Relaxed structures: P212121 KAs(001) on Fm-3m Na2S(110)

2 cells of KAs(001) on 3 of Na2S(110), with [100] along [001]; the film is strained by +3.5% and +1.2% in the plane and −1.4% along its normal. The learned potential PET-MAD placed the film on the substrate, for up to three pairs of terminations. DFT then relaxed up to 6 Å on each side of the interface, with the rest of the substrate held and the rest of the film rigid, and the same atoms of each slab alone.

The interface (32 As, 32 K, 48 Na and 24 S atoms), relaxed in r2SCAN+rVV10:
136
Lattice="0 6.4759 0 -13.7374 0 0 0 0 53.76" pbc="T T F"
Na -13.734 1.747 6.97
Na -9.155 1.747 6.97
Na -4.576 1.747 6.97
S -11.443 3.237 6.999
S -6.864 3.237 6.999
S -2.285 3.237 6.999
Na -13.733 4.723 6.977
Na -9.154 4.723 6.977
Na -4.575 4.723 6.977
S -9.159 0.001 9.151
S -4.579 0.001 9.151
S 0 0.001 9.151
Na -11.447 1.627 9.231
Na -6.868 1.627 9.231
Na -2.289 1.627 9.231
Na -11.448 4.849 9.229
Na -6.869 4.849 9.229
Na -2.29 4.849 9.229
Na -9.158 1.619 11.5
Na -4.579 1.619 11.5
Na 0 1.619 11.5
S -11.448 3.238 11.5
S -6.869 3.238 11.5
S -2.29 3.238 11.5
Na -9.158 4.857 11.5
Na -4.579 4.857 11.5
Na 0 4.857 11.5
S -9.158 0 13.789
S -4.579 0 13.789
S 0 0 13.789
Na -11.448 1.619 13.789
Na -6.869 1.619 13.789
Na -2.29 1.619 13.789
Na -11.448 4.857 13.789
Na -6.869 4.857 13.789
Na -2.29 4.857 13.789
Na -9.158 1.619 16.079
Na -4.579 1.619 16.079
Na 0 1.619 16.079
S -11.448 3.238 16.079
S -6.869 3.238 16.079
S -2.29 3.238 16.079
Na -9.158 4.857 16.079
Na -4.579 4.857 16.079
Na 0 4.857 16.079
S -9.158 0 18.368
S -4.579 0 18.368
S 0 0 18.368
Na -11.448 1.619 18.368
Na -6.869 1.619 18.368
Na -2.29 1.619 18.368
Na -11.448 4.857 18.368
Na -6.869 4.857 18.368
Na -2.29 4.857 18.368
Na -0.088 1.641 20.584
Na -4.62 1.696 20.604
S -2.299 3.266 20.643
Na -13.723 4.815 20.638
Na -4.612 4.906 20.615
Na -8.963 1.582 20.705
S -11.435 3.184 20.671
S -6.849 3.265 20.761
Na -9.131 4.803 20.765
Na -11.424 0.885 22.052
S -4.513 0.128 22.73
Na -2.179 1.538 22.763
Na -2.389 4.932 22.843
S -0.034 6.378 22.85
S -9.178 6.336 23.039
Na -6.626 4.912 23.141
Na -6.962 1.587 23.263
Na -11.568 4.459 23.268
K -11.732 0.835 25.161
K -4.288 1.127 25.488
As -5.232 4.156 26.001
As -12.082 3.924 26.186
K -8.278 5.684 26.171
K -1.097 5.62 26.34
As -6.955 2.455 26.658
As -0.131 2.4 27.025
As -11.289 5.612 27.829
As -4.533 5.656 27.856
K -10.031 2.399 28.264
K -3.285 2.611 28.443
As -6.299 0.832 28.488
As -13.035 0.707 28.688
K -6.637 3.988 29.607
K -13.157 3.927 29.828
K -9.659 6.16 30.605
K -2.791 6.16 30.605
As -9.464 2.932 31.753
As -2.596 2.932 31.753
K -13.436 1.195 32.126
K -6.567 1.195 32.126
As -7.763 4.484 32.7
As -0.894 4.484 32.7
As -10.277 1.231 33.403
As -3.409 1.231 33.403
K -11.475 4.432 33.978
K -4.606 4.432 33.978
As -8.575 6.185 34.357
As -1.706 6.185 34.357
K -8.368 2.919 35.501
K -1.5 2.919 35.501
K -11.796 0.733 36.299
K -4.927 0.733 36.299
As -12 3.967 37.444
As -5.132 3.967 37.444
K -8.033 5.703 37.819
K -1.164 5.703 37.819
As -13.696 2.409 38.393
As -6.827 2.409 38.393
As -11.177 5.66 39.106
As -4.309 5.66 39.106
K -9.996 2.469 39.675
K -3.127 2.469 39.675
As -12.881 0.714 40.051
As -6.013 0.714 40.051
K -13.107 3.974 41.194
K -6.239 3.974 41.194
K -9.646 6.173 41.997
K -2.778 6.173 41.997
As -9.45 2.928 43.131
As -2.582 2.928 43.131
K -13.45 1.197 43.574
K -6.581 1.197 43.574
As -7.758 4.493 44.076
As -0.89 4.493 44.076
As -10.303 1.28 44.811
As -3.434 1.28 44.811
K -11.453 4.604 45.241
K -4.584 4.604 45.241
As -8.611 6.139 45.73
As -1.742 6.139 45.73
K -8.344 2.838 46.802
K -1.475 2.838 46.802

The strained slab of P212121 KAs(001) alone (32 As and 32 K atoms), relaxed in r2SCAN+rVV10:
64
Lattice="0 6.4759 0 -13.7374 0 0 0 0 35.84" pbc="T T F"
K -11.742 0.881 7.042
K -4.873 0.881 7.042
As -12.045 4.045 8.079
As -5.176 4.045 8.079
K -8.029 5.579 8.587
K -1.161 5.579 8.587
As -6.879 2.431 8.985
As -0.01 2.431 8.985
As -11.2 5.691 9.747
As -4.331 5.691 9.747
K -10.018 2.505 10.277
K -3.149 2.505 10.277
As -12.909 0.784 10.678
As -6.04 0.784 10.678
K -13.087 4.002 11.829
K -6.218 4.002 11.829
K -9.656 6.196 12.625
K -2.787 6.196 12.625
As -9.461 2.968 13.772
As -2.592 2.968 13.772
K -13.432 1.232 14.145
K -6.564 1.232 14.145
As -7.759 4.52 14.719
As -0.89 4.52 14.719
As -10.274 1.267 15.422
As -3.405 1.267 15.422
K -11.471 4.468 15.997
K -4.603 4.468 15.997
As -8.572 6.222 16.377
As -1.703 6.222 16.377
K -8.365 2.955 17.52
K -1.496 2.955 17.52
K -11.792 0.77 18.319
K -4.924 0.77 18.319
As -11.997 4.003 19.463
As -5.128 4.003 19.463
K -8.029 5.739 19.839
K -1.161 5.739 19.839
As -13.693 2.445 20.413
As -6.824 2.445 20.413
As -11.174 5.696 21.125
As -4.305 5.696 21.125
K -9.993 2.505 21.695
K -3.124 2.505 21.695
As -12.878 0.75 22.071
As -6.009 0.75 22.071
K -13.104 4.01 23.214
K -6.235 4.01 23.214
K -9.643 6.209 24.017
K -2.774 6.209 24.017
As -9.447 2.965 25.15
As -2.578 2.965 25.15
K -13.446 1.233 25.593
K -6.577 1.233 25.593
As -7.755 4.529 26.095
As -0.886 4.529 26.095
As -10.299 1.316 26.83
As -3.431 1.316 26.83
K -11.449 4.641 27.26
K -4.58 4.641 27.26
As -8.608 6.175 27.75
As -1.739 6.175 27.75
K -8.341 2.875 28.822
K -1.472 2.875 28.822
